Relaxed structures from a DFT study of Si on Hf's site next to a vacancy of O in HfO2 (P21/c); on the O site with 3 Hf at 2.04 to 2.14 Å

They can include metastable forms, forms that only their symmetry keeps from distorting, and reference structures, such as a clean host or a free molecule. Many lattices were held, and may come from another functional. Learned potentials proposed many of the starting structures, and made any amorphous part.

A supercell with the defect (47 Hf, 95 O and 1 Si atoms, charge -2), relaxed in r2SCAN:
143
Lattice="-4.2489 10.3633 -5.2169 4.2489 10.3633 5.2169 11.0918 -5.1816 -5.2374" pbc="T T T"
O 5.987 6.631 -7.8
O 6.488 3.703 -7.663
O 6.711 9.059 -7.737
O 8.567 6.058 -7.194
O 8.478 0.861 -7.043
O 3.309 6.03 -7.016
O 8.495 11.257 -7.047
Hf 5.115 4.976 -6.794
Hf 5.098 10.118 -6.772
Hf 7.281 7.512 -6.37
Hf 7.283 2.365 -6.347
Hf 2.18 7.547 -6.302
O 9.042 3.467 -6.108
O 9.023 8.631 -6.057
O 8.986 -1.682 -6.033
O 3.886 3.485 -6.006
O 3.899 8.643 -6.022
O -1.233 8.697 -5.968
O 10.745 -3.801 -5.5
O 5.733 1.253 -5.355
O 10.845 1.252 -5.35
O 5.733 6.421 -5.283
O 10.88 6.443 -5.337
O 0.604 6.459 -5.317
O 0.636 11.633 -5.342
O 5.718 11.603 -5.347
O 10.862 11.554 -5.344
O 6.233 3.918 -5.095
O 1.107 9.111 -5.099
O 6.235 9.08 -5.142
O 8.09 6.82 -4.514
O 8.055 1.72 -4.43
O 2.933 6.898 -4.409
O -2.073 12.018 -4.417
O 2.932 12.081 -4.423
O 8.055 12.058 -4.442
Hf 4.653 2.818 -4.152
Hf 9.766 2.803 -4.157
Hf 9.762 7.972 -4.166
Hf 9.821 -2.461 -4.139
Hf 4.658 7.979 -4.147
Hf -0.51 8.071 -4.097
Hf -0.421 13.206 -4.13
Hf 4.647 13.172 -4.138
Hf 9.776 13.217 -4.149
Hf 6.899 0.205 -3.712
Hf 11.984 0.213 -3.716
Hf 1.74 5.41 -3.694
Hf 6.86 5.391 -3.711
Hf 11.998 5.398 -3.695
Hf 1.745 10.587 -3.702
Hf 6.874 10.576 -3.73
Hf 11.98 10.579 -3.721
Hf 6.859 15.767 -3.704
Si -2.612 10.552 -3.607
O 8.607 -0.893 -3.427
O 3.461 4.301 -3.401
O 8.578 4.29 -3.434
O 8.563 9.441 -3.429
O 3.468 9.49 -3.426
O 3.469 14.678 -3.418
O 8.534 14.674 -3.425
O 10.411 1.337 -2.75
O 10.405 11.621 -2.766
O 5.318 1.331 -2.74
O 0.182 6.534 -2.722
O 5.294 6.515 -2.711
O 10.395 6.504 -2.748
O 5.307 11.69 -2.748
O 0.242 11.751 -2.702
O 5.268 16.887 -2.73
O 5.797 -1.334 -2.499
O 0.674 3.835 -2.488
O 5.783 3.848 -2.497
O 10.881 3.847 -2.519
O 0.669 9.023 -2.478
O 5.792 9.02 -2.526
O 10.901 9.009 -2.524
O 0.698 14.243 -2.487
O 5.77 14.205 -2.503
O 2.529 0.891 -1.836
O 7.63 0.866 -1.819
O 2.502 6.055 -1.807
O 7.627 6.072 -1.837
O 12.712 6.069 -1.839
O 2.516 11.23 -1.806
O 7.623 11.237 -1.839
O 2.503 16.421 -1.785
Hf 9.343 10.144 -1.553
Hf 4.226 -0.205 -1.524
Hf -0.902 4.948 -1.513
Hf 4.212 4.957 -1.52
Hf 9.336 4.965 -1.543
Hf 4.228 10.147 -1.545
Hf -0.826 10.16 -1.477
Hf -0.897 15.321 -1.514
Hf 4.22 15.347 -1.52
Hf 1.303 2.334 -1.068
Hf 6.446 2.368 -1.108
Hf 11.544 2.377 -1.095
Hf 1.322 7.545 -1.082
Hf 6.434 7.555 -1.099
Hf 11.56 7.558 -1.099
Hf 6.457 12.744 -1.104
Hf 1.345 12.751 -1.081
Hf 1.28 17.962 -1.077
O 3.036 3.478 -0.778
O 8.145 3.467 -0.82
O 13.115 3.569 -0.79
O 3.045 8.647 -0.814
O 8.145 8.654 -0.812
O 3.061 13.824 -0.812
O 4.869 6.44 -0.111
O 9.969 6.442 -0.133
O 4.883 11.625 -0.142
O 0.085 19.308 -0.091
O 0.267 3.928 0.12
O 5.382 3.938 0.108
O 10.431 3.926 0.106
O 0.275 9.085 0.137
O 5.365 9.11 0.074
O 10.463 9.112 0.098
O 0.253 14.257 0.118
O 5.363 14.298 0.114
O 2.084 6.894 0.796
O 7.185 6.904 0.791
O 12.28 6.905 0.791
O 2.097 12.07 0.802
O 7.205 12.066 0.774
O 2.031 17.358 0.872
Hf 3.796 7.999 1.078
Hf 8.907 7.995 1.073
Hf 3.809 13.167 1.086
Hf 6.009 5.417 1.538
Hf 6.014 10.576 1.499
O 2.625 4.317 1.801
O 2.608 9.474 1.82
O 7.729 9.477 1.814
O 2.627 14.681 1.786
O 4.469 11.682 2.447
O 4.43 6.537 2.499
O 4.967 9.045 2.657
Hf 3.369 10.148 3.723
